Relaxed structures from a DFT study of an NbOI2-type monolayer of NbOI2; at +2% biaxial strain

They can include metastable forms, forms that only their symmetry keeps from distorting, and reference structures, such as a clean host or a free molecule. Many lattices were held, and may come from another functional.

A free-standing sheet (4 I, 2 Nb and 2 O atoms), relaxed in r2SCAN+rVV10:
8
Lattice="3.9717 0 0 0 7.6614 0 0 0 19" pbc="T T F"
I 0.051 0 7.224
I 0.051 3.831 7.644
Nb 0.051 1.591 9.5
O 2.036 1.612 9.5
O 2.036 6.049 9.5
Nb 0.051 6.071 9.5
I 0.051 3.831 11.356
I 0.051 0 11.776

A free-standing sheet (4 I, 2 Nb and 2 O atoms), relaxed in r2SCAN+rVV10:
8
Lattice="3.9717 0 0 0 7.6614 0 0 0 19" pbc="T T F"
I 0.007 0 7.26
I 3.955 3.831 7.682
Nb 0.197 1.591 9.533
O 2.001 1.615 9.533
O 2.001 6.047 9.533
Nb 0.197 6.07 9.533
I 3.955 3.831 11.384
I 0.007 0 11.806

A free-standing sheet (4 I, 2 Nb and 2 O atoms), relaxed in r2SCAN+rVV10:
8
Lattice="3.9717 0 0 0 7.6614 0 0 0 19" pbc="T T F"
I 0.051 0 7.222
I 0.051 3.831 7.652
O 2.05 1.596 9.5
Nb 3.858 1.587 9.5
Nb 0.215 6.074 9.5
O 2.023 6.065 9.5
I 0.051 3.831 11.348
I 0.051 0 11.778

A free-standing sheet (4 I, 2 Nb and 2 O atoms), relaxed in r2SCAN+rVV10 while held at one point of the path of reversal:
8
Lattice="3.9717 0 0 0 7.6614 0 0 0 19" pbc="T T F"
I 0.051 0 7.254
I 0.051 3.831 7.685
O 2.05 1.596 9.533
Nb 3.858 1.587 9.533
Nb 0.215 6.074 9.533
O 2.023 6.065 9.533
I 0.05 3.831 11.38
I 0.051 0 11.811

A free-standing sheet (4 I, 2 Nb and 2 O atoms), relaxed in r2SCAN with the lattice free:
8
Lattice="3.9155 0 0 0 7.55 0 0 0 19" pbc="T T F"
I 0.017 0 7.206
I 3.911 3.775 7.622
Nb 0.16 1.568 9.5
O 1.984 1.597 9.5
Nb 0.16 5.982 9.5
O 1.984 5.953 9.5
I 3.911 3.775 11.378
I 0.017 0 11.794

A free-standing sheet (4 I, 2 Nb and 2 O atoms), relaxed in r2SCAN:
8
Lattice="3.9938 0 0 0 7.701 0 0 0 19" pbc="T T F"
I 0.051 0 7.227
I 0.051 3.85 7.645
Nb 0.051 1.6 9.5
O 2.048 1.62 9.5
Nb 0.051 6.101 9.5
O 2.048 6.08 9.5
I 0.051 3.85 11.355
I 0.051 0 11.773

A free-standing sheet (4 I, 2 Nb and 2 O atoms), relaxed in r2SCAN:
8
Lattice="3.9938 0 0 0 7.701 0 0 0 19" pbc="T T F"
I 0.005 0 7.263
I 3.976 3.851 7.684
Nb 0.209 1.6 9.533
O 2.004 1.624 9.533
Nb 0.209 6.101 9.533
O 2.004 6.077 9.533
I 3.976 3.851 11.382
I 0.004 0 11.802

A free-standing sheet (4 I, 2 Nb and 2 O atoms), relaxed in r2SCAN:
8
Lattice="3.9938 0 0 0 7.701 0 0 0 19" pbc="T T F"
I 0.051 0 7.225
I 0.051 3.85 7.655
O 2.07 1.603 9.5
Nb 3.869 1.596 9.5
Nb 0.227 6.105 9.5
O 2.026 6.098 9.5
I 0.051 3.85 11.345
I 0.051 0 11.775

A free-standing sheet (4 I, 2 Nb and 2 O atoms), relaxed in r2SCAN while held at one point of the path of reversal:
8
Lattice="3.9938 0 0 0 7.701 0 0 0 19" pbc="T T F"
I 0.051 0 7.257
I 0.051 3.851 7.688
O 2.07 1.603 9.533
Nb 3.869 1.597 9.533
Nb 0.227 6.105 9.533
O 2.026 6.098 9.533
I 0.051 3.85 11.378
I 0.05 0 11.808

A free-standing sheet (4 I, 2 Nb and 2 O atoms), relaxed in PBEsol:
8
Lattice="3.937 0 0 0 7.6158 0 0 0 19" pbc="T T F"
I 0.05 0 7.245
I 0.05 3.808 7.667
Nb 0.05 1.587 9.5
O 2.019 1.612 9.5
Nb 0.05 6.029 9.5
O 2.019 6.004 9.5
I 0.05 3.808 11.333
I 0.05 0 11.755

A free-standing sheet (4 I, 2 Nb and 2 O atoms), relaxed in PBEsol:
8
Lattice="3.937 0 0 0 7.6158 0 0 0 19" pbc="T T F"
I 0.012 0 7.281
I 3.928 3.807 7.704
Nb 0.171 1.588 9.533
O 1.995 1.614 9.533
Nb 0.171 6.028 9.533
O 1.995 6.002 9.532
I 3.928 3.808 11.361
I 0.012 0 11.785

A free-standing sheet (4 I, 2 Nb and 2 O atoms), relaxed in PBEsol:
8
Lattice="3.937 0 0 0 7.6158 0 0 0 19" pbc="T T F"
I 0.05 0 7.244
I 0.05 3.808 7.675
O 2.019 1.599 9.5
Nb 3.848 1.584 9.5
Nb 0.19 6.031 9.5
O 2.018 6.017 9.5
I 0.05 3.808 11.325
I 0.05 0 11.756

A free-standing sheet (4 I, 2 Nb and 2 O atoms), relaxed in PBEsol while held at one point of the path of reversal:
8
Lattice="3.937 0 0 0 7.6158 0 0 0 19" pbc="T T F"
I 0.05 0 7.277
I 0.05 3.808 7.707
O 2.019 1.599 9.533
Nb 3.848 1.584 9.533
Nb 0.189 6.031 9.533
O 2.018 6.017 9.533
I 0.05 3.808 11.358
I 0.05 0 11.789

A free-standing sheet (4 I, 2 Nb and 2 O atoms), relaxed in LDA:
8
Lattice="3.9104 0 0 0 7.5503 0 0 0 19" pbc="T T F"
I 0.05 0 7.255
I 0.05 3.775 7.676
Nb 0.05 1.574 9.5
O 2.005 1.598 9.5
Nb 0.05 5.977 9.5
O 2.005 5.952 9.5
I 0.05 3.775 11.324
I 0.05 0 11.745

A free-standing sheet (4 I, 2 Nb and 2 O atoms), relaxed in LDA:
8
Lattice="3.9104 0 0 0 7.5503 0 0 0 19" pbc="T T F"
I 0.017 0.001 7.291
I 3.909 3.775 7.713
Nb 0.149 1.574 9.533
O 1.99 1.6 9.533
Nb 0.148 5.976 9.533
O 1.99 5.95 9.532
I 3.909 3.775 11.353
I 0.017 0 11.775

A free-standing sheet (4 I, 2 Nb and 2 O atoms), relaxed in LDA:
8
Lattice="3.9104 0 0 0 7.5503 0 0 0 19" pbc="T T F"
I 0.05 0 7.255
I 0.05 3.775 7.682
O 1.998 1.589 9.5
Nb 3.844 1.572 9.5
Nb 0.166 5.978 9.5
O 2.012 5.961 9.5
I 0.05 3.775 11.318
I 0.05 0 11.745

A free-standing sheet (4 I, 2 Nb and 2 O atoms), relaxed in LDA while held at one point of the path of reversal:
8
Lattice="3.9104 0 0 0 7.5503 0 0 0 19" pbc="T T F"
I 0.05 0 7.288
I 0.05 3.775 7.715
O 1.998 1.589 9.533
Nb 3.844 1.572 9.533
Nb 0.166 5.978 9.533
O 2.012 5.961 9.533
I 0.05 3.775 11.351
I 0.05 0 11.778
